Relaxed surfaces of AgAu13Cu8Pd2 (Cmm2)

Miller indices refer to the conventional cell with roughly a = 8.1 Å, b = 8.1 Å, c = 11.3 Å. A slab's termination, or an adsorbate's site, needn't be the most stable one. Unless it was free, the lattice is the bulk crystal's, which may come from another functional.

A (001) slab (1 Ag, 13 Au, 8 Cu and 2 Pd atoms), relaxed in r2SCAN with the first 8 atoms held:
24
Lattice="5.6972 0 0 0.0024 5.6972 0 0 0 23.57" pbc="T T F"
Pd 1.421 1.42 10.695
Au 4.28 1.418 10.678
Au 1.42 4.279 10.678
Pd 4.279 4.277 10.695
Au 0 0 12.827
Au 2.849 0 12.785
Au 0.001 2.849 12.785
Au 2.85 2.849 12.753
Au 1.427 1.426 7.247
Au 4.272 1.426 7.217
Au 1.427 4.272 7.217
Au 4.273 4.271 7.247
Cu 0 0 8.956
Cu 2.849 0 8.963
Cu 0.001 2.849 8.963
Cu 2.85 2.849 8.969
Cu 1.429 1.429 14.565
Cu 4.272 1.426 14.56
Cu 1.428 4.271 14.56
Cu 4.27 4.269 14.565
Au 2.849 0 16.269
Au 0.001 2.849 16.269
Au 2.85 2.849 16.301
Ag 0 0 16.376

A (112) slab (3 Ag, 39 Au, 24 Cu and 6 Pd atoms), relaxed in r2SCAN with the first 28 atoms held:
72
Lattice="5.6972 0 0 -0.0047 16.0595 0 0 0 25.9029" pbc="T T F"
Au 2.845 6.065 10.673
Au 5.694 6.053 10.661
Au 1.422 8.622 11.228
Au 4.27 8.613 11.215
Cu 2.844 10.874 11.472
Cu 5.692 10.866 11.465
Au 1.413 13.079 11.68
Pd 4.272 13.092 11.691
Au 2.843 15.556 12.145
Au 5.691 15.579 12.167
Cu 1.435 1.769 12.429
Cu 4.259 1.77 12.429
Au 2.846 4.032 12.668
Ag 5.695 4.067 12.704
Au 1.42 6.589 13.224
Au 4.268 6.603 13.233
Cu 2.845 8.86 13.487
Cu 5.694 8.852 13.48
Pd 1.416 11.077 13.693
Au 4.275 11.067 13.679
Au 2.844 13.558 14.175
Au 5.692 13.588 14.205
Cu 1.431 15.825 14.42
Cu 4.255 15.825 14.419
Au 2.847 2.023 14.688
Au 5.696 2.011 14.676
Au 1.424 4.579 15.243
Au 4.273 4.57 15.23
Au 4.267 12.872 7.328
Au 1.42 12.902 7.369
Cu 2.863 15.061 7.482
Cu 5.673 15.057 7.474
Au 1.417 1.151 7.711
Pd 4.279 1.185 7.829
Au 2.844 3.606 8.052
Au 5.695 3.645 8.096
Cu 1.454 5.792 8.45
Cu 4.234 5.788 8.453
Ag 5.692 8.097 8.632
Au 2.843 8.065 8.657
Au 1.423 10.558 9.09
Au 4.263 10.566 9.114
Cu 2.86 12.798 9.528
Cu 5.675 12.784 9.524
Pd 1.415 15.097 9.682
Au 4.275 15.081 9.692
Au 0.001 1.588 10.218
Au 2.842 1.556 10.192
Cu 1.437 3.814 10.384
Cu 4.253 3.81 10.376
Cu 2.855 6.823 15.488
Cu 5.687 6.816 15.482
Au 1.418 9.031 15.674
Pd 4.273 9.044 15.694
Au 2.844 11.521 16.146
Au -0.001 11.542 16.169
Cu 1.434 13.903 16.372
Cu 4.256 13.909 16.37
Au 2.845 0.077 16.793
Ag 0 0.09 16.888
Au 1.425 2.554 17.28
Au 4.271 2.555 17.268
Cu 0.004 4.787 17.463
Cu 2.842 4.8 17.471
Pd 1.421 6.966 17.658
Au 4.275 6.954 17.737
Au -0.001 9.384 18.185
Au 2.844 9.362 18.187
Cu 1.451 11.565 18.41
Cu 4.239 11.574 18.409
Au -0.004 13.73 18.539
Au 2.845 13.781 18.541

A (111) slab (3 Ag, 39 Au, 24 Cu and 6 Pd atoms), relaxed in r2SCAN with the first 30 atoms held:
72
Lattice="5.6972 0 0 -0.0024 12.6702 0 0 0 29.1633" pbc="T T F"
Au 2.846 9.499 11.457
Au 5.695 9.537 11.476
Pd 1.418 6.994 11.786
Au 4.277 6.979 11.776
Cu -0.001 4.816 12.289
Cu 2.847 4.825 12.293
Au 1.422 2.589 12.764
Au 4.271 2.604 12.768
Au 2.846 12.657 13.047
Ag 0 0.031 13.069
Cu 1.435 10.435 13.537
Cu 4.259 10.436 13.537
Au -0.001 8.218 14.002
Au 2.847 8.19 13.987
Au 1.417 5.693 14.332
Pd 4.277 5.709 14.338
Cu 0 3.526 14.828
Cu 2.849 3.535 14.833
Au 1.426 1.322 15.315
Au 4.275 1.309 15.305
Au -0.001 11.376 15.591
Au 2.847 11.392 15.599
Cu 1.436 9.166 16.06
Cu 4.26 9.165 16.059
Au 2.849 6.937 16.546
Au 0 6.975 16.565
Pd 1.421 4.432 16.875
Au 4.28 4.418 16.865
Cu 0.001 2.254 17.377
Cu 2.85 2.263 17.382
Cu 5.613 7.138 7.498
Cu 2.931 7.156 7.507
Au 1.425 5.029 7.599
Au 4.264 4.965 7.599
Ag 0.01 2.538 7.943
Au 2.85 2.529 7.993
Cu 1.474 0.323 8.54
Cu 4.226 0.324 8.543
Au 2.851 10.791 8.783
Au 5.693 10.853 8.817
Au 1.414 8.371 9.189
Pd 4.281 8.407 9.274
Cu -0.002 6.116 9.727
Cu 2.847 6.127 9.741
Au 1.421 3.923 10.246
Au 4.281 3.894 10.243
Au 0.002 1.291 10.524
Au 2.849 1.312 10.574
Cu 1.439 11.715 10.944
Cu 4.255 11.715 10.94
Au 1.426 0.034 17.879
Au 4.274 0.055 17.886
Au 2.852 10.099 18.124
Ag 0.001 10.147 18.164
Cu 1.44 7.875 18.647
Cu 4.261 7.878 18.646
Au 0.004 5.637 19.055
Au 2.848 5.614 19.051
Au 1.421 3.081 19.386
Pd 4.276 3.103 19.387
Cu 0.007 0.856 19.996
Cu 2.847 0.864 19.996
Au 1.425 11.33 20.464
Au 4.275 11.32 20.454
Au 0.003 8.823 20.746
Au 2.85 8.827 20.746
Cu 1.433 6.633 21.075
Cu 4.269 6.64 21.071
Au 0.006 4.456 21.632
Au 2.85 4.451 21.634
Pd 1.428 2.024 21.865
Au 4.279 1.991 21.878

A (113) slab (4 Ag, 52 Au, 32 Cu and 8 Pd atoms), relaxed in r2SCAN with the first 48 atoms held:
96
Lattice="5.6972 0 0 -0.0071 20.4987 0 0 0 29.0968" pbc="T T F"
Au 1.41 18.558 11.677
Pd 4.269 18.569 11.69
Cu 1.433 4.966 11.756
Cu 4.257 4.966 11.755
Au 1.417 11.891 11.92
Au 4.266 11.903 11.931
Au 5.694 7.117 12.446
Au 2.845 7.127 12.461
Au 2.847 0.398 12.617
Au 5.696 0.415 12.644
Cu 2.843 14.066 12.622
Cu 5.691 14.061 12.613
Au 4.273 16.193 13.242
Cu 1.435 2.57 13.341
Cu 4.259 2.571 13.341
Pd 1.414 16.201 13.258
Au 1.422 9.525 13.506
Au 4.27 9.519 13.491
Au 2.846 4.742 14.019
Ag 5.695 4.77 14.06
Cu 2.844 11.686 14.186
Cu 5.692 11.68 14.177
Au 2.841 18.539 14.217
Au 5.69 18.562 14.252
Au 1.413 13.807 14.822
Pd 4.272 13.819 14.835
Cu 1.436 0.216 14.901
Cu 4.26 0.216 14.9
Au 1.42 7.141 15.065
Au 4.268 7.152 15.077
Au -0.001 2.367 15.592
Au 2.847 2.377 15.606
Cu -0.004 9.31 15.759
Cu 2.845 9.316 15.767
Au 2.843 16.146 15.763
Au -0.006 16.164 15.789
Au 4.275 11.443 16.388
Pd 1.416 11.451 16.403
Cu 1.43 18.319 16.486
Cu 4.254 18.319 16.487
Au 4.273 4.769 16.636
Au 1.424 4.775 16.651
Ag 0 0.019 17.206
Au 2.841 20.491 17.164
Cu -0.002 6.93 17.323
Cu 2.846 6.935 17.331
Au -0.005 13.812 17.397
Au 2.844 13.789 17.362
Au 1.417 19.245 7.411
Au 4.263 19.23 7.372
Cu 2.862 0.854 7.959
Cu 5.681 0.851 7.95
Au 1.416 2.931 8.589
Pd 4.278 2.936 8.716
Au 1.417 16.655 8.799
Au 4.264 16.669 8.818
Au 2.843 5.262 9.434
Au 5.694 5.291 9.482
Cu 2.851 18.793 9.517
Cu 5.678 18.791 9.513
Pd 1.419 0.477 10.128
Au 4.277 0.457 10.131
Cu 1.453 7.336 10.236
Cu 4.235 7.331 10.238
Au 1.419 14.289 10.397
Au 4.266 14.267 10.37
Au 2.843 9.52 10.901
Ag 5.692 9.568 10.886
Cu 2.843 16.425 11.031
Cu 5.688 16.421 11.026
Au 0 2.837 11.136
Au 2.843 2.815 11.106
Au 1.419 9.041 17.95
Pd 4.272 9.046 17.968
Cu 1.418 15.956 18.061
Cu 4.265 15.962 18.062
Au 1.425 2.343 18.222
Au 4.271 2.345 18.212
Au -0.006 18.076 18.699
Au 2.842 18.102 18.724
Cu 0.002 4.49 18.859
Cu 2.843 4.501 18.869
Au -0.002 11.364 18.903
Au 2.844 11.361 18.886
Pd 1.42 6.596 19.477
Au 4.274 6.57 19.548
Cu 1.416 13.568 19.58
Cu 4.275 13.563 19.578
Au 2.843 15.686 20.258
Ag 5.69 15.723 20.368
Au 2.844 8.843 20.48
Au -0.001 8.858 20.484
Cu 1.444 10.964 21.117
Cu 4.246 10.977 21.116
Au -0.003 13.076 21.697
Au 2.845 13.119 21.69
